Relaxed structures from a DFT study of the reaction SiH2* → SiH* + H* (decomposition of an adsorbed fragment; the group's H moves to a surface Ge atom that is two bonds from its site) bridging the two atoms of one dimer (Ge and Ge) on otherwise clean Ge(001)-2×1

They can include metastable forms and reference structures, such as a clean host or a free molecule. Learned potentials proposed many of the starting structures, and made any amorphous part.

A slab (Ge112H34Si), relaxed in r2SCAN+rVV10 with the first 64 atoms held:
147
Lattice="16.001 0 0 0 16.001 0 0 0 25" pbc="T T F"
H 2 0.829 6
H 6 0.829 6
H 10.001 0.829 6
H 14.001 0.829 6
H 2 3.171 6
H 6 3.171 6
H 10.001 3.171 6
H 14.001 3.171 6
H 2 4.829 6
H 6 4.829 6
H 10.001 4.829 6
H 14.001 4.829 6
H 2 7.171 6
H 6 7.171 6
H 10.001 7.171 6
H 14.001 7.171 6
H 2 8.83 6
H 6 8.83 6
H 10.001 8.83 6
H 14.001 8.83 6
H 2 11.172 6
H 6 11.172 6
H 10.001 11.172 6
H 14.001 11.172 6
H 2 12.83 6
H 6 12.83 6
H 10.001 12.83 6
H 14.001 12.83 6
H 2 15.172 6
H 6 15.172 6
H 10.001 15.172 6
H 14.001 15.172 6
Ge 2 2 7
Ge 6 2 7
Ge 10.001 2 7
Ge 14.001 2 7
Ge 2 6 7
Ge 6 6 7
Ge 10.001 6 7
Ge 14.001 6 7
Ge 2 10.001 7
Ge 6 10.001 7
Ge 10.001 10.001 7
Ge 14.001 10.001 7
Ge 2 14.001 7
Ge 6 14.001 7
Ge 10.001 14.001 7
Ge 14.001 14.001 7
Ge 0 2 8.414
Ge 4 2 8.414
Ge 8.001 2 8.414
Ge 12.001 2 8.414
Ge 0 6 8.414
Ge 4 6 8.414
Ge 8.001 6 8.414
Ge 12.001 6 8.414
Ge 0 10.001 8.414
Ge 4 10.001 8.414
Ge 8.001 10.001 8.414
Ge 12.001 10.001 8.414
Ge 0 14.001 8.414
Ge 4 14.001 8.414
Ge 8.001 14.001 8.414
Ge 12.001 14.001 8.414
Ge 4.062 0 9.822
Ge 7.988 0 9.825
Ge 12.061 0 9.825
Ge 15.985 0 9.827
Ge 4.015 4 9.825
Ge 7.938 3.997 9.82
Ge 12.015 3.995 9.816
Ge 15.942 3.999 9.821
Ge 4.069 8 9.829
Ge 7.989 8.001 9.83
Ge 12.041 8 9.829
Ge 15.987 8.001 9.827
Ge 4.015 12 9.825
Ge 7.938 12.004 9.82
Ge 12.016 12.005 9.815
Ge 15.941 12.002 9.821
Ge 2.031 0.001 11.144
Ge 1.969 4.001 11.145
Ge 9.976 3.995 11.13
Ge 2.034 8.002 11.146
Ge 1.969 12 11.145
Ge 9.976 12.004 11.129
Ge 10.032 0 11.152
Ge 10.021 8.001 11.175
Ge 6.028 0 11.328
Ge 14.025 0 11.333
Ge 5.972 4.005 11.329
Ge 13.971 3.993 11.318
Ge 6.034 8.001 11.343
Ge 14.016 8.001 11.321
Ge 5.972 11.997 11.329
Ge 13.97 12.009 11.318
Ge 1.996 2.001 12.534
Ge 9.989 2.005 12.531
Ge 1.999 6.001 12.536
Ge 9.959 5.974 12.524
Ge 1.999 10.002 12.537
Ge 9.959 10.027 12.525
Ge 1.996 14.001 12.532
Ge 9.99 13.994 12.527
Ge 5.992 2.001 12.784
Ge 13.996 2.002 12.793
Ge 6.011 5.993 12.805
Ge 14.016 5.995 12.773
Ge 6.011 10.009 12.804
Ge 14.015 10.006 12.773
Ge 5.992 14 12.786
Ge 13.996 13.999 12.795
Ge 3.909 1.873 14.128
Ge 11.903 1.857 14.128
Ge 0.083 2.129 14.129
Ge 8.075 2.128 14.126
Ge 0.087 5.867 14.133
Ge 8.111 5.87 14.127
Ge 11.902 5.995 14.073
Ge 3.916 6.132 14.13
Ge 3.917 9.87 14.13
Ge 11.902 10.008 14.074
Ge 0.086 10.129 14.133
Ge 8.109 10.13 14.127
Ge 0.084 13.869 14.129
Ge 8.077 13.871 14.124
Ge 3.908 14.13 14.127
Ge 11.901 14.146 14.126
Ge 0.983 -0.002 14.913
Ge 8.982 0 14.906
Ge 3.011 4.004 14.916
Ge 0.985 7.999 14.919
Ge 3.011 11.998 14.915
Ge 10.946 3.936 14.962
Ge 10.945 12.067 14.962
Ge 8.62 8 15.224
Ge 11.226 8.002 15.271
Ge 3.373 0.001 15.741
Ge 11.369 0 15.743
Ge 0.619 3.995 15.746
Ge 3.377 8.002 15.746
Ge 0.62 12.002 15.746
Ge 8.557 3.994 15.758
Ge 8.557 12.007 15.758
Si 9.893 7.999 17.219
H 9.936 6.768 18.049
H 9.933 9.228 18.051

A slab (Ge112H34Si), relaxed in r2SCAN+rVV10 with the first 64 atoms held:
147
Lattice="16.001 0 0 0 16.001 0 0 0 25" pbc="T T F"
H 2 0.829 6
H 6 0.829 6
H 10.001 0.829 6
H 14.001 0.829 6
H 2 3.171 6
H 6 3.171 6
H 10.001 3.171 6
H 14.001 3.171 6
H 2 4.829 6
H 6 4.829 6
H 10.001 4.829 6
H 14.001 4.829 6
H 2 7.171 6
H 6 7.171 6
H 10.001 7.171 6
H 14.001 7.171 6
H 2 8.83 6
H 6 8.83 6
H 10.001 8.83 6
H 14.001 8.83 6
H 2 11.172 6
H 6 11.172 6
H 10.001 11.172 6
H 14.001 11.172 6
H 2 12.83 6
H 6 12.83 6
H 10.001 12.83 6
H 14.001 12.83 6
H 2 15.172 6
H 6 15.172 6
H 10.001 15.172 6
H 14.001 15.172 6
Ge 2 2 7
Ge 6 2 7
Ge 10.001 2 7
Ge 14.001 2 7
Ge 2 6 7
Ge 6 6 7
Ge 10.001 6 7
Ge 14.001 6 7
Ge 2 10.001 7
Ge 6 10.001 7
Ge 10.001 10.001 7
Ge 14.001 10.001 7
Ge 2 14.001 7
Ge 6 14.001 7
Ge 10.001 14.001 7
Ge 14.001 14.001 7
Ge 0 2 8.414
Ge 4 2 8.414
Ge 8.001 2 8.414
Ge 12.001 2 8.414
Ge 0 6 8.414
Ge 4 6 8.414
Ge 8.001 6 8.414
Ge 12.001 6 8.414
Ge 0 10.001 8.414
Ge 4 10.001 8.414
Ge 8.001 10.001 8.414
Ge 12.001 10.001 8.414
Ge 0 14.001 8.414
Ge 4 14.001 8.414
Ge 8.001 14.001 8.414
Ge 12.001 14.001 8.414
Ge 4.016 0 9.827
Ge 7.94 0 9.825
Ge 12.013 -0.001 9.826
Ge 15.939 0 9.823
Ge 4.059 3.999 9.821
Ge 7.985 3.996 9.815
Ge 12.063 3.997 9.82
Ge 15.986 4.001 9.824
Ge 4.014 8 9.827
Ge 7.96 8.001 9.829
Ge 12.013 8 9.83
Ge 15.933 8.001 9.829
Ge 4.059 12.002 9.821
Ge 7.986 12.006 9.816
Ge 12.063 12.004 9.82
Ge 15.986 12.001 9.825
Ge 1.969 0.001 11.144
Ge 2.031 4.002 11.145
Ge 10.025 3.996 11.129
Ge 1.967 8.001 11.147
Ge 2.031 12.002 11.145
Ge 10.026 12.006 11.13
Ge 9.969 0 11.151
Ge 9.98 8 11.176
Ge 5.976 -0.001 11.333
Ge 13.973 0 11.328
Ge 6.031 3.991 11.318
Ge 14.029 4.004 11.329
Ge 5.985 8 11.321
Ge 13.967 8 11.343
Ge 6.03 12.008 11.318
Ge 14.029 11.996 11.329
Ge 2.003 2.002 12.532
Ge 10.011 2.006 12.527
Ge 2 6 12.538
Ge 10.042 5.973 12.525
Ge 2.001 10.003 12.535
Ge 10.042 10.027 12.524
Ge 2.003 14.002 12.535
Ge 10.011 13.996 12.531
Ge 6.004 2.001 12.795
Ge 14.008 2 12.786
Ge 5.985 5.994 12.773
Ge 13.99 5.991 12.804
Ge 5.984 10.006 12.773
Ge 13.99 10.008 12.805
Ge 6.005 13.998 12.793
Ge 14.008 13.999 12.785
Ge 0.091 1.871 14.128
Ge 8.099 1.855 14.125
Ge 3.914 2.129 14.128
Ge 11.924 2.128 14.123
Ge 3.914 5.868 14.134
Ge 11.892 5.87 14.128
Ge 8.098 5.993 14.074
Ge 0.083 6.128 14.131
Ge 0.085 9.869 14.13
Ge 8.098 10.008 14.073
Ge 3.911 10.13 14.132
Ge 11.891 10.131 14.128
Ge 3.917 13.869 14.131
Ge 11.926 13.872 14.127
Ge 0.09 14.127 14.129
Ge 8.097 14.145 14.128
Ge 11.018 -0.001 14.906
Ge 0.987 4.001 14.918
Ge 3.015 7.998 14.919
Ge 0.987 11.996 14.916
Ge 3.016 15.999 14.913
Ge 9.056 3.935 14.96
Ge 9.055 12.066 14.962
Ge 11.381 8 15.224
Ge 8.775 8.001 15.269
Ge 8.631 0 15.743
Ge 3.38 3.995 15.747
Ge 0.624 7.998 15.744
Ge 3.38 12.002 15.747
Ge 0.626 15.999 15.741
Ge 11.444 3.993 15.757
Ge 11.443 12.006 15.758
Si 10.106 7.998 17.219
H 10.065 6.765 18.045
H 10.064 9.224 18.056

A slab (Ge112H36Si), relaxed in r2SCAN+rVV10 with the first 64 atoms held:
149
Lattice="16.001 0 0 0 16.001 0 0 0 25" pbc="T T F"
H 2 0.829 6
H 6 0.829 6
H 10.001 0.829 6
H 14.001 0.829 6
H 2 3.171 6
H 6 3.171 6
H 10.001 3.171 6
H 14.001 3.171 6
H 2 4.829 6
H 6 4.829 6
H 10.001 4.829 6
H 14.001 4.829 6
H 2 7.171 6
H 6 7.171 6
H 10.001 7.171 6
H 14.001 7.171 6
H 2 8.83 6
H 6 8.83 6
H 10.001 8.83 6
H 14.001 8.83 6
H 2 11.172 6
H 6 11.172 6
H 10.001 11.172 6
H 14.001 11.172 6
H 2 12.83 6
H 6 12.83 6
H 10.001 12.83 6
H 14.001 12.83 6
H 2 15.172 6
H 6 15.172 6
H 10.001 15.172 6
H 14.001 15.172 6
Ge 2 2 7
Ge 6 2 7
Ge 10.001 2 7
Ge 14.001 2 7
Ge 2 6 7
Ge 6 6 7
Ge 10.001 6 7
Ge 14.001 6 7
Ge 2 10.001 7
Ge 6 10.001 7
Ge 10.001 10.001 7
Ge 14.001 10.001 7
Ge 2 14.001 7
Ge 6 14.001 7
Ge 10.001 14.001 7
Ge 14.001 14.001 7
Ge 0 2 8.414
Ge 4 2 8.414
Ge 8.001 2 8.414
Ge 12.001 2 8.414
Ge 0 6 8.414
Ge 4 6 8.414
Ge 8.001 6 8.414
Ge 12.001 6 8.414
Ge 0 10.001 8.414
Ge 4 10.001 8.414
Ge 8.001 10.001 8.414
Ge 12.001 10.001 8.414
Ge 0 14.001 8.414
Ge 4 14.001 8.414
Ge 8.001 14.001 8.414
Ge 12.001 14.001 8.414
Ge 4.021 0 9.829
Ge 7.945 -0.001 9.827
Ge 15.944 -0.001 9.822
Ge 4.059 3.998 9.821
Ge 7.981 3.998 9.817
Ge 12.046 4 9.82
Ge 15.987 4 9.825
Ge 4.018 8 9.829
Ge 7.95 8.002 9.827
Ge 12.021 8.003 9.823
Ge 15.94 8.002 9.825
Ge 4.059 12.002 9.82
Ge 7.989 12.004 9.819
Ge 12.056 12.002 9.823
Ge 15.985 12.001 9.826
Ge 12.014 15.997 9.822
Ge 1.972 0 11.145
Ge 2.031 4 11.147
Ge 10.015 4.019 11.142
Ge 1.97 7.999 11.147
Ge 2.031 12 11.145
Ge 10.024 11.98 11.147
Ge 9.978 0.001 11.151
Ge 9.985 7.999 11.152
Ge 5.981 0.004 11.339
Ge 6.025 3.987 11.322
Ge 14.018 4.001 11.315
Ge 5.983 7.994 11.332
Ge 13.972 8.009 11.334
Ge 6.028 12.008 11.316
Ge 14.025 12.004 11.327
Ge 13.974 15.996 11.321
Ge 2.001 1.999 12.535
Ge 9.965 2.006 12.507
Ge 1.998 5.999 12.538
Ge 9.992 6.018 12.528
Ge 1.999 10.001 12.535
Ge 10.032 9.989 12.544
Ge 2.003 14 12.534
Ge 10.005 13.989 12.532
Ge 6.018 1.999 12.807
Ge 14.015 1.999 12.772
Ge 6.003 5.984 12.781
Ge 14.002 5.992 12.778
Ge 5.992 10.012 12.772
Ge 13.988 10.016 12.798
Ge 6.003 13.997 12.792
Ge 14.005 14.003 12.79
Ge 0.088 1.869 14.132
Ge 8.127 1.907 14.12
Ge 11.901 2.027 14.061
Ge 3.919 2.132 14.127
Ge 3.918 5.867 14.127
Ge 8.112 6.004 14.089
Ge 11.885 5.993 14.076
Ge 0.081 6.127 14.129
Ge 0.081 9.874 14.124
Ge 8.088 9.95 14.096
Ge 3.914 10.134 14.128
Ge 11.89 10.119 14.143
Ge 3.915 13.873 14.13
Ge 11.921 13.851 14.136
Ge 0.089 14.129 14.129
Ge 8.094 14.122 14.133
Ge 3.017 0.004 14.915
Ge 0.984 4 14.917
Ge 3.019 7.999 14.912
Ge 0.987 11.999 14.915
Ge 10.959 15.95 14.925
Ge 9.035 12.026 14.963
Ge 8.711 3.97 15.323
Ge 11.204 4.002 15.342
Ge 11.685 8.028 15.393
Ge 8.217 7.977 15.528
Ge 8.581 0.015 15.729
Ge 3.376 3.999 15.742
Ge 0.62 8.003 15.739
Ge 3.378 12.003 15.744
Ge 0.625 15.997 15.744
Ge 11.428 11.99 15.768
H 8.216 4.001 16.78
H 11.773 3.98 16.771
Si 10.042 7.972 17.043
H 10.041 6.717 17.838
H 10.027 9.171 17.917

A slab (Ge112H34Si), relaxed in r2SCAN+rVV10 with the first 64 atoms held:
147
Lattice="16.001 0 0 0 16.001 0 0 0 25" pbc="T T F"
H 2 0.829 6
H 6 0.829 6
H 10.001 0.829 6
H 14.001 0.829 6
H 2 3.171 6
H 6 3.171 6
H 10.001 3.171 6
H 14.001 3.171 6
H 2 4.829 6
H 6 4.829 6
H 10.001 4.829 6
H 14.001 4.829 6
H 2 7.171 6
H 6 7.171 6
H 10.001 7.171 6
H 14.001 7.171 6
H 2 8.83 6
H 6 8.83 6
H 10.001 8.83 6
H 14.001 8.83 6
H 2 11.172 6
H 6 11.172 6
H 10.001 11.172 6
H 14.001 11.172 6
H 2 12.83 6
H 6 12.83 6
H 10.001 12.83 6
H 14.001 12.83 6
H 2 15.172 6
H 6 15.172 6
H 10.001 15.172 6
H 14.001 15.172 6
Ge 2 2 7
Ge 6 2 7
Ge 10.001 2 7
Ge 14.001 2 7
Ge 2 6 7
Ge 6 6 7
Ge 10.001 6 7
Ge 14.001 6 7
Ge 2 10.001 7
Ge 6 10.001 7
Ge 10.001 10.001 7
Ge 14.001 10.001 7
Ge 2 14.001 7
Ge 6 14.001 7
Ge 10.001 14.001 7
Ge 14.001 14.001 7
Ge 0 2 8.414
Ge 4 2 8.414
Ge 8.001 2 8.414
Ge 12.001 2 8.414
Ge 0 6 8.414
Ge 4 6 8.414
Ge 8.001 6 8.414
Ge 12.001 6 8.414
Ge 0 10.001 8.414
Ge 4 10.001 8.414
Ge 8.001 10.001 8.414
Ge 12.001 10.001 8.414
Ge 0 14.001 8.414
Ge 4 14.001 8.414
Ge 8.001 14.001 8.414
Ge 12.001 14.001 8.414
Ge 4.018 0 9.827
Ge 7.943 0 9.827
Ge 15.942 0 9.822
Ge 4.058 3.998 9.821
Ge 7.98 3.999 9.822
Ge 12.05 4 9.823
Ge 15.988 4 9.823
Ge 4.014 8 9.824
Ge 7.956 8 9.829
Ge 12.018 8.002 9.825
Ge 15.942 8.002 9.822
Ge 4.055 12.003 9.818
Ge 7.987 12 9.825
Ge 12.055 11.999 9.829
Ge 15.987 12.003 9.822
Ge 12.016 15.999 9.823
Ge 1.97 0.001 11.144
Ge 2.03 4 11.146
Ge 10.019 3.99 11.146
Ge 1.97 8.001 11.146
Ge 2.029 12.003 11.144
Ge 9.979 15.995 11.149
Ge 9.988 7.998 11.165
Ge 10.022 11.99 11.16
Ge 5.975 0.005 11.335
Ge 6.022 3.988 11.325
Ge 14.023 4.001 11.316
Ge 5.979 7.999 11.32
Ge 13.976 8.014 11.326
Ge 6.021 12.015 11.314
Ge 14.03 12.008 11.324
Ge 13.974 15.998 11.323
Ge 1.998 2 12.535
Ge 9.952 1.994 12.525
Ge 1.998 6.001 12.537
Ge 9.983 5.99 12.53
Ge 1.999 10.003 12.532
Ge 2 14.002 12.536
Ge 10.001 13.994 12.543
Ge 10.034 9.983 12.565
Ge 6.009 1.997 12.806
Ge 14.013 2.002 12.775
Ge 5.981 5.997 12.772
Ge 14.013 6 12.768
Ge 5.972 10.012 12.758
Ge 14.002 10.019 12.788
Ge 5.998 14.002 12.792
Ge 14.003 14.005 12.789
Ge 0.086 1.869 14.132
Ge 8.106 1.897 14.127
Ge 11.908 2.048 14.081
Ge 3.913 2.132 14.128
Ge 3.911 5.869 14.132
Ge 8.081 5.977 14.073
Ge 11.91 5.993 14.065
Ge 0.083 6.132 14.129
Ge 0.086 9.876 14.122
Ge 8.055 9.985 14.088
Ge 3.908 10.136 14.129
Ge 11.925 10.133 14.133
Ge 3.912 13.875 14.13
Ge 11.92 13.864 14.134
Ge 0.086 14.132 14.13
Ge 8.083 14.144 14.137
Ge 3.013 0.004 14.918
Ge 0.98 4.002 14.916
Ge 3.014 8.002 14.913
Ge 0.986 12.003 14.916
Ge 9.036 12.05 14.947
Ge 10.965 15.966 14.922
Ge 8.691 3.962 15.317
Ge 11.428 8.031 15.29
Ge 11.21 4.025 15.379
Ge 8.629 7.976 15.361
Ge 0.62 -0.001 15.746
Ge 8.586 0.02 15.741
Ge 3.372 3.999 15.745
Ge 0.619 8.007 15.74
Ge 3.378 12.006 15.746
Ge 11.417 11.997 15.754
H 8.174 4.005 16.765
Si 10.066 7.993 17.248
H 10.034 9.51 17.35

A slab (Ge112H34Si), relaxed in r2SCAN+rVV10 with the first 64 atoms held:
147
Lattice="16.001 0 0 0 16.001 0 0 0 25" pbc="T T F"
H 2 0.829 6
H 6 0.829 6
H 10.001 0.829 6
H 14.001 0.829 6
H 2 3.171 6
H 6 3.171 6
H 10.001 3.171 6
H 14.001 3.171 6
H 2 4.829 6
H 6 4.829 6
H 10.001 4.829 6
H 14.001 4.829 6
H 2 7.171 6
H 6 7.171 6
H 10.001 7.171 6
H 14.001 7.171 6
H 2 8.83 6
H 6 8.83 6
H 10.001 8.83 6
H 14.001 8.83 6
H 2 11.172 6
H 6 11.172 6
H 10.001 11.172 6
H 14.001 11.172 6
H 2 12.83 6
H 6 12.83 6
H 10.001 12.83 6
H 14.001 12.83 6
H 2 15.172 6
H 6 15.172 6
H 10.001 15.172 6
H 14.001 15.172 6
Ge 2 2 7
Ge 6 2 7
Ge 10.001 2 7
Ge 14.001 2 7
Ge 2 6 7
Ge 6 6 7
Ge 10.001 6 7
Ge 14.001 6 7
Ge 2 10.001 7
Ge 6 10.001 7
Ge 10.001 10.001 7
Ge 14.001 10.001 7
Ge 2 14.001 7
Ge 6 14.001 7
Ge 10.001 14.001 7
Ge 14.001 14.001 7
Ge 0 2 8.414
Ge 4 2 8.414
Ge 8.001 2 8.414
Ge 12.001 2 8.414
Ge 0 6 8.414
Ge 4 6 8.414
Ge 8.001 6 8.414
Ge 12.001 6 8.414
Ge 0 10.001 8.414
Ge 4 10.001 8.414
Ge 8.001 10.001 8.414
Ge 12.001 10.001 8.414
Ge 0 14.001 8.414
Ge 4 14.001 8.414
Ge 8.001 14.001 8.414
Ge 12.001 14.001 8.414
Ge 4.019 0.002 9.83
Ge 7.942 0.001 9.83
Ge 15.936 0.002 9.824
Ge 4.06 3.997 9.819
Ge 7.989 4 9.829
Ge 12.055 4.002 9.828
Ge 15.989 3.998 9.822
Ge 4.013 7.999 9.82
Ge 7.951 8.001 9.824
Ge 12.025 8.003 9.819
Ge 15.942 8.001 9.82
Ge 4.049 12.007 9.811
Ge 7.987 11.993 9.832
Ge 12.052 11.993 9.836
Ge 15.99 12.006 9.815
Ge 12.012 15.998 9.827
Ge 1.967 0.004 11.143
Ge 2.033 3.999 11.143
Ge 1.97 7.998 11.143
Ge 9.989 7.977 11.144
Ge 2.027 12.007 11.142
Ge 9.973 0.001 11.154
Ge 10.027 3.971 11.163
Ge 10.022 11.985 11.187
Ge 5.977 0.019 11.34
Ge 13.969 0.016 11.329
Ge 6.022 3.982 11.319
Ge 14.032 3.994 11.318
Ge 5.977 7.994 11.313
Ge 13.977 8.002 11.326
Ge 6.011 12.03 11.304
Ge 14.036 12.026 11.313
Ge 1.997 2.002 12.537
Ge 1.996 6 12.535
Ge 10.011 6 12.529
Ge 1.998 10.003 12.523
Ge 1.998 14.005 12.533
Ge 9.972 1.981 12.56
Ge 10.027 9.934 12.577
Ge 10.001 13.998 12.552
Ge 5.942 10.023 12.726
Ge 6.029 2.008 12.823
Ge 13.974 2.009 12.8
Ge 5.981 5.989 12.759
Ge 13.994 5.991 12.769
Ge 14.033 10.029 12.754
Ge 5.995 14.013 12.79
Ge 14.001 14.018 12.783
Ge 8.085 5.898 14.049
Ge 0.074 1.877 14.121
Ge 3.919 2.14 14.126
Ge 11.907 5.831 14.093
Ge 3.914 5.866 14.127
Ge 0.074 6.128 14.117
Ge 0.094 9.882 14.116
Ge 8.009 10.036 14.062
Ge 3.9 10.141 14.123
Ge 11.972 10.169 14.107
Ge 3.909 13.885 14.127
Ge 11.919 13.921 14.127
Ge 0.082 14.142 14.127
Ge 8.072 14.188 14.145
Ge 8.126 1.954 14.154
Ge 11.894 2.181 14.151
Ge 3.011 0.016 14.913
Ge 10.997 0.048 14.909
Ge 0.977 4.002 14.912
Ge 3.015 7.999 14.9
Ge 0.986 12.015 14.909
Ge 9.034 12.094 14.924
Ge 11.517 7.995 15.13
Ge 8.569 7.969 15.23
Ge 8.835 3.973 15.374
Ge 0.619 0.011 15.739
Ge 8.615 0.053 15.736
Ge 3.369 4.001 15.745
Ge 0.62 8.003 15.726
Ge 3.377 12.013 15.741
Ge 11.415 12.032 15.718
Ge 11.378 4.039 15.792
H 8.095 4.043 16.728
Si 10.083 8.227 16.981
H 10.026 9.739 17.053

A slab (Ge112H34Si), relaxed in r2SCAN+rVV10 with the first 64 atoms held:
147
Lattice="16.001 0 0 0 16.001 0 0 0 25" pbc="T T F"
H 2 0.829 6
H 6 0.829 6
H 10.001 0.829 6
H 14.001 0.829 6
H 2 3.171 6
H 6 3.171 6
H 10.001 3.171 6
H 14.001 3.171 6
H 2 4.829 6
H 6 4.829 6
H 10.001 4.829 6
H 14.001 4.829 6
H 2 7.171 6
H 6 7.171 6
H 10.001 7.171 6
H 14.001 7.171 6
H 2 8.83 6
H 6 8.83 6
H 10.001 8.83 6
H 14.001 8.83 6
H 2 11.172 6
H 6 11.172 6
H 10.001 11.172 6
H 14.001 11.172 6
H 2 12.83 6
H 6 12.83 6
H 10.001 12.83 6
H 14.001 12.83 6
H 2 15.172 6
H 6 15.172 6
H 10.001 15.172 6
H 14.001 15.172 6
Ge 2 2 7
Ge 6 2 7
Ge 10.001 2 7
Ge 14.001 2 7
Ge 2 6 7
Ge 6 6 7
Ge 10.001 6 7
Ge 14.001 6 7
Ge 2 10.001 7
Ge 6 10.001 7
Ge 10.001 10.001 7
Ge 14.001 10.001 7
Ge 2 14.001 7
Ge 6 14.001 7
Ge 10.001 14.001 7
Ge 14.001 14.001 7
Ge 0 2 8.414
Ge 4 2 8.414
Ge 8.001 2 8.414
Ge 12.001 2 8.414
Ge 0 6 8.414
Ge 4 6 8.414
Ge 8.001 6 8.414
Ge 12.001 6 8.414
Ge 0 10.001 8.414
Ge 4 10.001 8.414
Ge 8.001 10.001 8.414
Ge 12.001 10.001 8.414
Ge 0 14.001 8.414
Ge 4 14.001 8.414
Ge 8.001 14.001 8.414
Ge 12.001 14.001 8.414
Ge 7.942 -0.001 9.83
Ge 12.012 0.002 9.827
Ge 4.05 3.995 9.811
Ge 7.987 4.008 9.832
Ge 12.052 4.008 9.835
Ge 15.991 3.996 9.815
Ge 4.012 8.001 9.82
Ge 7.951 8 9.823
Ge 12.024 7.998 9.82
Ge 15.941 8 9.821
Ge 4.06 12.004 9.818
Ge 7.99 12.001 9.829
Ge 12.055 11.998 9.829
Ge 15.989 12.003 9.822
Ge 4.019 15.999 9.83
Ge 15.936 15.999 9.824
Ge 2.028 3.995 11.142
Ge 1.97 8.002 11.144
Ge 9.988 8.022 11.145
Ge 2.033 12.003 11.143
Ge 1.967 15.996 11.142
Ge 9.974 -0.001 11.154
Ge 10.023 4.016 11.186
Ge 10.027 12.03 11.164
Ge 6.013 3.971 11.305
Ge 14.037 3.975 11.312
Ge 5.977 8.007 11.313
Ge 13.977 7.999 11.326
Ge 6.021 12.019 11.318
Ge 14.032 12.007 11.318
Ge 5.977 15.983 11.34
Ge 13.968 15.985 11.329
Ge 1.999 1.997 12.53
Ge 10.002 2.004 12.549
Ge 1.998 5.998 12.525
Ge 1.998 10.002 12.533
Ge 10.014 10 12.529
Ge 1.997 14 12.54
Ge 10.023 6.065 12.579
Ge 9.973 14.021 12.562
Ge 5.942 5.979 12.727
Ge 5.996 1.988 12.792
Ge 14.001 1.983 12.785
Ge 14.032 5.971 12.753
Ge 5.982 10.012 12.759
Ge 13.995 10.01 12.769
Ge 6.029 13.994 12.821
Ge 13.974 13.992 12.799
Ge 8.087 10.101 14.048
Ge 8.075 1.813 14.143
Ge 0.084 1.857 14.125
Ge 3.907 2.117 14.125
Ge 11.917 2.084 14.126
Ge 11.971 5.835 14.107
Ge 3.9 5.861 14.123
Ge 8.007 5.964 14.068
Ge 0.091 6.117 14.117
Ge 0.076 9.872 14.116
Ge 3.913 10.136 14.127
Ge 11.908 10.173 14.094
Ge 3.921 13.862 14.127
Ge 0.072 14.122 14.122
Ge 11.895 13.823 14.153
Ge 8.125 14.047 14.154
Ge 9.035 3.907 14.928
Ge 0.986 3.985 14.909
Ge 3.015 8.002 14.901
Ge 0.978 11.997 14.912
Ge 3.011 15.985 14.913
Ge 10.997 15.956 14.909
Ge 11.52 8.008 15.131
Ge 8.57 8.032 15.232
Ge 8.834 12.026 15.373
Ge 3.377 3.989 15.74
Ge 11.417 3.972 15.721
Ge 0.619 7.996 15.725
Ge 3.37 12.001 15.745
Ge 8.615 15.948 15.736
Ge 0.619 15.988 15.738
Ge 11.377 11.965 15.792
H 8.094 11.953 16.726
Si 10.084 7.777 16.983
H 10.029 6.266 17.055
